Relaxed structures from a DFT study of a Si dangling bond (backed by three Si, a centre of the Pb family) near the interface of Si4O5N2 on Si(001)

They can include metastable forms and reference structures, such as a clean host or a free molecule. Learned potentials proposed many of the starting structures, and made any amorphous part.

A reaction's end (H7N22O54Si154, charge +1), relaxed in r2SCAN:
237
Lattice="11.5491 0 0 0 11.5491 0 -0.5436 -0.5228 28.8671" pbc="T T T"
O 10.914 7.286 0.17
O 3.306 11.323 0.328
O 0.397 11.35 0.305
Si 10.303 11.415 0.502
Si 9.298 3.839 0.564
O 5.15 6.02 0.592
Si 4.949 11.251 0.622
Si 2.199 3.555 0.658
Si 4.574 7.532 0.651
Si 5.197 3.277 0.822
Si 9.468 7.444 1.004
Si 2.273 7.586 1.009
Si 1.848 11.35 1.121
Si 9.561 1.787 1.809
O 5.553 8.068 1.842
Si 5.472 5.231 2.034
Si 1.795 5.525 2.021
Si 9.552 9.576 1.96
Si 5.488 1.454 2.136
Si 1.839 1.825 2.236
Si 9.38 5.511 2.226
Si 5.534 9.659 2.285
Si 1.817 9.418 2.377
Si 7.584 1.72 3.26
Si 11.352 1.86 3.409
Si 7.391 5.6 3.413
Si 11.404 5.558 3.424
Si 7.617 9.651 3.388
Si 3.65 5.558 3.502
Si 11.337 9.453 3.512
Si 3.699 1.724 3.629
Si 3.687 9.563 3.737
Si 7.495 3.649 4.731
Si 7.497 7.607 4.699
Si 7.581 -0.066 4.814
Si 11.352 7.496 4.81
Si 11.36 11.448 4.777
Si 3.698 3.687 4.914
Si 11.375 3.704 4.856
Si 3.697 7.509 4.871
Si 3.64 11.446 5.048
Si 9.403 7.533 6.133
Si 1.663 -0.112 6.246
Si 9.475 -0.104 6.187
Si 1.742 3.685 6.232
Si 5.643 3.673 6.212
Si 9.411 3.703 6.159
Si 1.734 7.534 6.181
Si 5.642 7.554 6.179
Si 5.656 11.428 6.215
Si 5.647 5.626 7.55
Si 9.412 5.631 7.539
Si 1.706 9.477 7.526
Si 5.615 9.482 7.541
Si 9.44 9.482 7.501
Si 1.72 1.783 7.604
Si 5.623 1.769 7.587
Si 9.45 1.797 7.564
Si 1.741 5.629 7.573
Si 3.675 1.756 8.911
Si 7.532 1.762 8.937
Si 11.36 1.784 8.949
Si 3.695 5.637 8.908
Si 11.35 5.638 8.919
Si 3.648 9.501 8.856
Si 7.535 9.496 8.9
Si 11.354 9.491 8.892
Si 7.529 5.633 8.954
Si 3.657 7.605 10.24
Si -0.181 -0.156 10.3
Si 3.66 -0.165 10.269
Si 7.519 -0.154 10.311
Si -0.18 3.702 10.285
Si 3.682 3.68 10.251
Si 7.517 3.678 10.28
Si -0.18 7.596 10.262
Si 7.524 7.595 10.274
Si 1.766 3.676 11.621
Si 5.584 3.688 11.629
Si 9.438 3.65 11.615
Si 1.746 7.568 11.637
Si 9.46 7.616 11.62
Si 5.574 7.669 11.6
Si 1.762 -0.167 11.664
Si 5.56 -0.154 11.653
Si 9.45 -0.15 11.672
Si 9.474 5.626 12.832
Si 5.533 5.705 12.835
Si 1.747 1.758 13.031
Si 5.561 1.754 13.021
Si 1.759 5.604 12.951
Si 9.44 1.759 13.054
Si 1.796 9.476 13.064
Si 5.607 9.536 13.107
Si 9.432 9.506 13.068
Si 7.509 5.784 14.033
Si -0.212 5.463 14.228
Si 3.697 5.7 14.299
Si -0.166 1.735 14.418
Si 7.477 1.738 14.384
Si 3.649 1.847 14.426
Si -0.155 9.416 14.378
Si 3.693 9.462 14.517
Si 7.545 9.629 14.513
Si 7.32 3.874 15.282
Si -0.132 7.375 15.533
Si 7.516 7.551 15.582
Si 3.624 3.835 15.733
Si -0.211 -0.225 15.813
Si 3.721 -0.069 15.835
Si -0.267 3.637 15.797
Si 3.731 7.488 15.882
Si 7.603 -0.008 16.045
Si 9.064 3.873 16.737
Si 5.628 4.455 16.807
Si 9.471 7.091 16.765
Si 1.678 6.887 16.936
Si 1.733 -0.136 17.011
Si 1.716 4.364 17.041
Si 5.779 6.808 16.957
Si 5.581 -0.03 17.327
N 9.303 5.433 17.411
Si 9.636 -0.055 17.485
O 8.309 2.765 17.768
O 1.365 7.838 18.248
O 5.376 10.117 18.213
O 6.052 3.96 18.35
N 5.653 1.356 18.432
H 10.94 3.106 18.391
N 9.732 7.655 18.396
O 2.023 3.633 18.492
O 6.286 6.981 18.511
O 9.406 10.221 18.453
O 10.204 1.064 18.556
Si 6.914 2.605 18.611
H 10.922 3.608 18.936
Si 9.693 6.039 18.947
Si 1.848 -0.059 19.389
Si 9.356 8.935 19.429
O 11.157 5.572 19.459
O 3.424 8.672 19.548
N 3.562 -0.098 19.592
Si 4.436 9.943 19.554
Si 1.821 8.372 19.703
Si 4.541 1.331 19.795
N 1.039 1.467 19.916
Si 7.127 7.051 19.903
Si 10.852 1.303 20.047
Si 1.924 3.031 20.003
N 7.781 8.656 20.043
O 7.419 2.309 20.109
N 8.488 5.923 20.127
N 1.191 9.988 20.063
N 3.473 2.52 20.571
O 1.392 7.118 20.716
O 10.371 9.015 20.748
O 7.557 -0.305 20.822
Si 0.456 5.733 20.833
O 5.402 9.716 20.826
O 10.609 -0.022 20.928
O 10.147 2.473 20.926
O 1.31 4.298 20.911
H 6.125 6.801 20.939
Si 7.007 9.744 21.096
Si 7.049 1.184 21.245
Si -0.105 10.175 21.194
N 5.366 1.165 21.341
Si 9.018 5.649 21.739
N 10.756 5.868 22.038
H 2.902 0.513 22.081
Si 3.876 1.609 22.08
O 8.625 4.157 22.221
Si 9.246 2.671 22.286
O 7.984 1.657 22.473
O 8.099 6.705 22.552
O 7.307 9.275 22.628
O 0.547 10.347 22.675
Si 7.227 7.813 23.332
O 5.64 7.421 23.371
O 3.943 2.043 23.648
O 10.168 2.46 23.582
Si 10.961 6.158 23.732
H 1.179 4.647 23.789
O 10.808 7.742 24.082
Si 1.009 10.884 24.168
H 7.072 4.373 24.343
N 0.862 5.452 24.314
O 3.227 8.094 24.338
O 2.517 -0.071 24.367
O 9.638 5.531 24.455
O 0.052 0.554 24.609
Si 4.705 7.511 24.692
Si 3.581 1.035 24.921
N 7.836 7.745 24.93
Si 10.492 1.669 24.951
N 0.878 9.486 25.137
N 7.105 4.95 25.172
Si 8.382 6.08 25.326
O 4.917 0.271 25.421
O 4.595 6.027 25.378
Si 10.906 8.755 25.355
O 9.789 9.915 25.434
Si 2.197 8.502 25.547
O 9.214 0.924 25.612
N 5.378 8.619 25.824
O 11.022 2.782 25.982
Si 1.349 5.546 25.971
Si 7.059 8.831 26.041
N 7.274 10.553 26.026
O 3.027 1.947 26.136
Si 5.729 5.144 26.169
O 1.805 7.076 26.213
Si 8.901 11.016 26.246
O 2.475 4.466 26.399
Si 5.935 -0.08 26.654
O 10.879 7.914 26.73
O 2.958 9.378 26.661
N 5.095 3.67 26.794
Si 3.402 3.283 27.015
N 0.006 5.254 27.017
N 8.869 6.151 26.95
Si 4.455 9.102 27.174
O 6.496 1.299 27.301
Si -0.392 3.614 27.354
O 6.29 6.033 27.419
Si 10.458 6.508 27.432
O 7.454 8.38 27.559
O 9.225 11.008 27.839
Si 6.08 2.752 27.925
N 5.1 10.541 27.882
Si 7.623 6.793 27.951
O 0.719 2.827 28.212
O 4.38 7.89 28.225
O 9.883 3.588 28.314
O 7.427 3.452 28.482
H 1.208 7.311 28.523
N 3.19 2.982 28.732

A reaction's end (H7N22O54Si154, charge +1), relaxed in HSE06:
237
Lattice="11.5491 0 0 0 11.5491 0 -0.5436 -0.5228 28.8671" pbc="T T T"
O 10.914 7.275 0.166
O 3.301 11.319 0.34
O 0.393 11.351 0.322
Si 10.303 11.416 0.525
Si 9.3 3.827 0.564
O 5.151 6.03 0.608
Si 4.94 11.25 0.637
Si 2.194 3.562 0.667
Si 4.572 7.537 0.677
Si 5.178 3.289 0.832
Si 9.474 7.442 1.007
Si 2.273 7.582 1.039
Si 1.845 11.35 1.134
Si 9.566 1.787 1.827
O 5.555 8.073 1.858
Si 5.468 5.237 2.047
Si 1.799 5.521 2.042
Si 9.558 9.573 1.971
Si 5.481 1.46 2.138
Si 1.843 1.827 2.241
Si 9.386 5.505 2.223
Si 5.535 9.663 2.298
Si 1.818 9.422 2.391
Si 7.583 1.718 3.264
Si 11.358 1.859 3.418
Si 7.396 5.596 3.415
Si 11.405 5.554 3.433
Si 7.621 9.649 3.393
Si 3.652 5.561 3.518
Si 11.34 9.452 3.524
Si 3.7 1.723 3.638
Si 3.689 9.567 3.747
Si 7.499 3.644 4.734
Si 7.503 7.604 4.7
Si 7.585 -0.068 4.817
Si 11.357 7.493 4.814
Si 11.366 11.448 4.784
Si 3.704 3.685 4.919
Si 11.381 3.701 4.864
Si 3.701 7.514 4.878
Si 3.644 11.448 5.057
Si 9.408 7.529 6.133
Si 9.48 -0.106 6.189
Si 1.75 3.682 6.236
Si 5.649 3.67 6.214
Si 9.416 3.698 6.159
Si 1.737 7.532 6.186
Si 5.646 7.554 6.181
Si 5.663 11.425 6.219
Si 1.668 -0.114 6.253
Si 5.652 5.625 7.546
Si 9.422 5.627 7.533
Si 1.711 9.474 7.529
Si 5.623 9.48 7.545
Si 9.448 9.477 7.5
Si 1.727 1.781 7.609
Si 5.631 1.765 7.589
Si 9.458 1.792 7.564
Si 1.748 5.627 7.574
Si 3.684 1.754 8.912
Si 7.542 1.76 8.934
Si 3.702 5.634 8.906
Si 7.538 5.629 8.938
Si 11.356 5.632 8.916
Si 3.652 9.496 8.859
Si 7.545 9.49 8.899
Si 11.359 9.486 8.893
Si 11.367 1.781 8.951
Si 3.69 3.679 10.249
Si 3.663 7.597 10.24
Si -0.172 -0.16 10.299
Si 3.665 -0.167 10.271
Si 7.531 -0.158 10.306
Si -0.171 3.698 10.283
Si 7.529 3.683 10.263
Si -0.172 7.588 10.258
Si 7.539 7.582 10.264
Si 5.573 -0.159 11.643
Si 9.442 3.649 11.605
Si 1.776 3.665 11.621
Si 5.606 3.688 11.611
Si 1.749 7.562 11.637
Si 9.466 7.606 11.614
Si 5.59 7.66 11.585
Si 1.767 -0.169 11.669
Si 9.46 -0.151 11.669
Si 9.488 5.616 12.83
Si 5.551 5.699 12.823
Si 1.762 5.593 12.947
Si 1.749 1.759 13.038
Si 5.574 1.762 12.993
Si 9.446 1.766 13.04
Si 1.804 9.465 13.058
Si 5.626 9.521 13.082
Si 9.446 9.496 13.053
Si 7.523 5.78 14.026
Si -0.205 5.449 14.237
Si 3.71 5.68 14.277
Si -0.18 1.726 14.421
Si 7.484 1.736 14.365
Si 3.682 1.822 14.404
Si -0.156 9.417 14.37
Si 3.724 9.448 14.488
Si 7.557 9.618 14.496
Si 7.333 3.869 15.275
Si -0.124 7.374 15.518
Si 7.543 7.545 15.579
Si 3.63 3.816 15.71
Si -0.219 -0.234 15.772
Si 3.77 -0.105 15.762
Si -0.265 3.625 15.825
Si 3.763 7.475 15.842
Si 7.602 -0.014 16.026
Si 9.06 3.872 16.747
Si 5.625 4.456 16.783
Si 9.496 7.083 16.775
Si 1.758 0.133 16.919
Si 5.798 6.803 16.94
Si 1.712 6.891 16.877
H 1.742 1.639 17.036
Si 1.728 4.413 17.004
Si 5.575 -0.037 17.302
Si 9.636 -0.057 17.44
N 9.298 5.433 17.422
O 8.284 2.774 17.776
O 1.424 7.797 18.224
O 5.363 10.12 18.206
O 6.012 3.949 18.335
N 5.625 1.348 18.421
N 9.775 7.64 18.417
O 9.466 10.234 18.447
O 10.166 1.104 18.531
O 2.037 3.796 18.53
O 6.297 6.989 18.499
H 0.89 1.827 18.646
Si 6.881 2.606 18.595
Si 9.696 6.017 18.956
Si 1.885 -0.191 19.232
Si 9.382 8.944 19.416
O 11.127 5.455 19.483
N 3.553 -0.118 19.599
O 3.441 8.659 19.57
Si 4.454 9.928 19.554
N 0.968 1.618 19.651
Si 1.841 8.336 19.673
Si 4.524 1.317 19.779
Si 7.137 7.074 19.886
Si 10.762 1.334 20.017
Si 1.99 3.194 20.019
N 7.803 8.678 20.023
N 1.2 9.954 20.012
O 7.376 2.31 20.099
N 8.483 5.939 20.132
N 3.449 2.514 20.575
O 1.356 7.12 20.694
O 7.562 -0.29 20.839
Si 0.421 5.748 20.84
O 10.372 9.075 20.75
O 5.425 9.723 20.818
O 10.756 0.039 20.937
O 10.1 2.488 20.915
H 6.132 6.852 20.927
O 1.346 4.355 20.988
Si 7.027 9.749 21.091
Si 7.021 1.192 21.237
Si -0.052 10.175 21.181
N 5.336 1.156 21.324
Si 9 5.67 21.745
N 10.736 5.898 22.044
H 2.858 0.523 22.068
Si 3.859 1.595 22.081
O 8.618 4.175 22.225
Si 9.21 2.687 22.298
O 7.941 1.686 22.466
O 8.073 6.713 22.555
O 7.313 9.276 22.618
O 0.608 10.328 22.652
Si 7.21 7.825 23.338
O 5.625 7.447 23.375
O 3.944 2.028 23.639
O 10.141 2.44 23.575
Si 10.944 6.178 23.742
H 1.2 4.702 23.759
O 10.791 7.758 24.091
Si 1.018 10.875 24.163
N 0.842 5.466 24.314
O 2.511 -0.058 24.366
H 7.064 4.382 24.35
O 9.619 5.549 24.446
O 3.222 8.09 24.351
O 0.034 0.536 24.559
Si 4.702 7.517 24.706
Si 3.583 1.036 24.929
Si 10.488 1.651 24.946
N 7.817 7.754 24.933
N 0.877 9.484 25.135
N 7.101 4.958 25.177
Si 8.368 6.095 25.328
O 4.911 0.264 25.425
O 4.605 6.032 25.381
Si 10.904 8.757 25.372
O 9.785 9.909 25.47
O 9.221 0.909 25.618
Si 2.193 8.493 25.558
N 5.368 8.624 25.84
O 11.038 2.756 25.973
Si 1.337 5.541 25.971
N 7.267 10.556 26.044
O 3.038 1.961 26.131
Si 7.047 8.836 26.056
Si 5.731 5.15 26.181
O 1.799 7.067 26.216
Si 8.896 11.013 26.275
O 2.467 4.464 26.386
Si 5.921 -0.081 26.669
O 10.894 7.903 26.734
O 2.949 9.367 26.67
N 5.092 3.68 26.804
N 8.868 6.165 26.944
Si 3.399 3.295 27.021
N -0.01 5.239 27.004
Si 4.444 9.101 27.194
O 6.466 1.303 27.306
Si -0.402 3.597 27.347
O 6.298 6.036 27.426
Si 10.458 6.501 27.433
O 7.449 8.381 27.565
Si 6.064 2.754 27.941
N 5.087 10.541 27.892
O 9.219 11.016 27.862
Si 7.629 6.798 27.956
O 0.705 2.838 28.227
O 4.368 7.897 28.247
O 9.857 3.558 28.279
O 7.412 3.432 28.51
H 1.213 7.285 28.547
N 3.179 2.996 28.73

A reaction's end (H7N22O54Si154, charge +1), relaxed in HSE06:
237
Lattice="11.5491 0 0 0 11.5491 0 -0.5436 -0.5228 28.8671" pbc="T T T"
O 10.916 7.282 0.161
O 3.3 11.32 0.34
O 0.393 11.353 0.323
Si 10.302 11.417 0.516
Si 9.299 3.831 0.57
O 5.151 6.031 0.61
Si 4.94 11.248 0.63
Si 2.197 3.564 0.664
Si 4.574 7.539 0.675
Si 5.182 3.29 0.829
Si 9.475 7.444 0.999
Si 2.273 7.584 1.036
Si 1.845 11.351 1.133
Si 9.566 1.788 1.825
O 5.552 8.074 1.862
Si 5.467 5.238 2.047
Si 1.798 5.523 2.041
Si 9.556 9.574 1.966
Si 5.481 1.46 2.134
Si 1.843 1.829 2.24
Si 9.382 5.512 2.226
Si 5.532 9.665 2.296
Si 1.816 9.422 2.39
Si 7.582 1.72 3.263
Si 11.357 1.861 3.418
Si 7.393 5.601 3.419
Si 11.402 5.557 3.433
Si 7.619 9.651 3.391
Si 3.65 5.563 3.518
Si 11.336 9.453 3.522
Si 3.7 1.725 3.637
Si 3.688 9.569 3.748
Si 7.496 3.647 4.734
Si 7.499 7.609 4.703
Si 7.583 -0.065 4.817
Si 11.353 7.496 4.817
Si 11.362 11.449 4.785
Si 3.701 3.686 4.92
Si 11.377 3.704 4.865
Si 3.698 7.515 4.88
Si 3.641 11.45 5.058
Si 9.403 7.533 6.137
Si 9.476 -0.103 6.191
Si 1.746 3.685 6.237
Si 5.646 3.672 6.217
Si 9.411 3.701 6.163
Si 1.733 7.535 6.188
Si 5.643 7.557 6.185
Si 5.66 11.427 6.22
Si 1.665 -0.112 6.254
Si 9.414 5.63 7.54
Si 1.707 9.477 7.532
Si 5.619 9.484 7.549
Si 9.441 9.482 7.505
Si 1.722 1.783 7.61
Si 5.628 1.767 7.591
Si 9.452 1.795 7.569
Si 1.744 5.63 7.577
Si 5.649 5.628 7.55
Si 3.68 1.756 8.914
Si 7.536 1.762 8.942
Si 3.699 5.637 8.91
Si 11.351 5.636 8.92
Si 3.648 9.5 8.862
Si 7.538 9.494 8.907
Si 11.354 9.489 8.896
Si 11.363 1.784 8.953
Si 7.531 5.632 8.951
Si 3.661 7.602 10.244
Si -0.178 -0.157 10.302
Si 3.66 -0.164 10.274
Si 7.522 -0.155 10.318
Si -0.178 3.701 10.286
Si 3.687 3.681 10.25
Si 7.52 3.682 10.276
Si -0.177 7.593 10.263
Si 7.529 7.588 10.276
Si 9.438 3.65 11.613
Si 1.771 3.673 11.618
Si 5.593 3.69 11.626
Si 1.746 7.567 11.638
Si 9.462 7.609 11.62
Si 5.579 7.669 11.602
Si 1.762 -0.166 11.671
Si 5.56 -0.155 11.657
Si 9.456 -0.152 11.676
Si 9.48 5.619 12.835
Si 5.54 5.704 12.835
Si 1.761 5.599 12.947
Si 1.743 1.766 13.033
Si 5.561 1.762 13.014
Si 9.431 1.764 13.049
Si 1.803 9.47 13.062
Si 5.615 9.532 13.106
Si 9.438 9.497 13.064
Si 7.514 5.784 14.031
Si -0.205 5.452 14.23
Si 3.697 5.696 14.291
Si -0.18 1.733 14.418
Si 7.475 1.734 14.382
Si 3.656 1.85 14.42
Si -0.153 9.404 14.373
Si 3.704 9.46 14.516
Si 7.553 9.627 14.512
Si 7.325 3.871 15.277
Si -0.131 7.362 15.53
Si 7.528 7.549 15.582
Si 3.614 3.842 15.735
Si -0.241 -0.238 15.774
Si 3.752 -0.073 15.791
Si -0.274 3.64 15.827
Si 3.745 7.478 15.871
Si 7.608 -0.009 16.047
H 1.332 1.671 16.699
Si 9.054 3.869 16.748
Si 5.628 4.456 16.794
Si 9.476 7.082 16.774
Si 1.69 6.907 16.922
Si 1.736 -0.08 17.009
Si 5.79 6.805 16.952
Si 1.705 4.407 17.054
Si 5.577 -0.03 17.322
H 1.742 1.677 17.393
N 9.287 5.431 17.415
Si 9.654 -0.035 17.483
O 8.294 2.757 17.766
O 1.388 7.882 18.218
O 5.35 10.121 18.203
O 6.034 3.95 18.335
N 5.64 1.352 18.428
N 9.759 7.639 18.406
O 10.251 1.115 18.523
O 1.981 3.632 18.499
O 6.292 6.982 18.506
O 9.467 10.235 18.454
Si 6.898 2.602 18.602
Si 9.694 6.016 18.951
Si 1.852 -0.058 19.424
Si 9.379 8.938 19.419
O 11.129 5.46 19.455
N 3.56 -0.097 19.597
O 3.42 8.676 19.569
Si 4.435 9.943 19.556
Si 1.818 8.373 19.692
Si 4.544 1.329 19.798
N 1.048 1.477 19.917
Si 7.138 7.068 19.892
Si 10.861 1.313 20.034
Si 1.93 3.042 20.019
N 7.796 8.673 20.017
O 7.404 2.308 20.097
N 8.486 5.934 20.129
N 1.193 9.991 20.063
N 3.478 2.52 20.569
O 1.362 7.101 20.664
O 10.38 9.024 20.745
O 7.557 -0.301 20.823
Si 0.437 5.711 20.814
O 5.415 9.72 20.812
O 10.616 -0.016 20.899
O 10.158 2.484 20.903
O 1.327 4.302 20.929
H 6.134 6.842 20.933
Si 7.017 9.745 21.084
Si 7.049 1.188 21.237
Si -0.104 10.184 21.193
N 5.366 1.167 21.338
Si 9.015 5.655 21.739
N 10.753 5.883 22.028
H 2.904 0.516 22.077
Si 3.881 1.609 22.081
O 8.643 4.156 22.207
Si 9.259 2.672 22.272
O 7.993 1.666 22.452
O 8.084 6.699 22.55
O 7.31 9.265 22.609
O 0.545 10.367 22.669
Si 7.217 7.813 23.328
O 5.632 7.434 23.371
O 3.953 2.04 23.645
O 10.169 2.441 23.572
Si 10.956 6.171 23.726
H 1.199 4.684 23.762
O 10.801 7.751 24.081
Si 1.009 10.888 24.169
N 0.85 5.458 24.309
O 3.228 8.086 24.344
O 2.51 -0.054 24.36
H 7.077 4.37 24.351
O 9.629 5.546 24.437
O 0.045 0.546 24.611
Si 4.707 7.511 24.699
Si 3.584 1.039 24.922
N 7.824 7.75 24.924
Si 10.486 1.661 24.952
N 0.882 9.483 25.126
N 7.109 4.953 25.173
Si 8.378 6.091 25.319
O 4.909 0.261 25.423
O 4.609 6.027 25.378
Si 10.909 8.756 25.359
Si 2.197 8.493 25.549
O 9.788 9.909 25.459
O 9.213 0.913 25.611
N 5.373 8.618 25.834
O 11.016 2.769 25.985
Si 1.342 5.542 25.965
Si 7.053 8.832 26.046
N 7.269 10.553 26.038
O 3.041 1.958 26.131
Si 5.737 5.146 26.175
O 1.803 7.068 26.209
Si 8.898 11.013 26.263
O 2.471 4.465 26.386
Si 5.922 -0.084 26.662
O 10.895 7.907 26.726
O 2.955 9.364 26.664
N 5.096 3.678 26.802
N 8.875 6.163 26.937
Si 3.403 3.294 27.016
N -0.002 5.246 27.006
Si 4.448 9.097 27.187
O 6.467 1.298 27.305
Si -0.402 3.608 27.354
O 6.303 6.031 27.423
Si 10.462 6.507 27.427
O 7.455 8.379 27.556
Si 6.068 2.751 27.937
Si 7.634 6.796 27.945
N 5.089 10.537 27.889
O 9.223 11.016 27.854
O 0.707 2.84 28.227
O 4.372 7.897 28.247
O 9.868 3.582 28.304
O 7.419 3.426 28.505
H 1.213 7.29 28.545
N 3.183 2.997 28.729
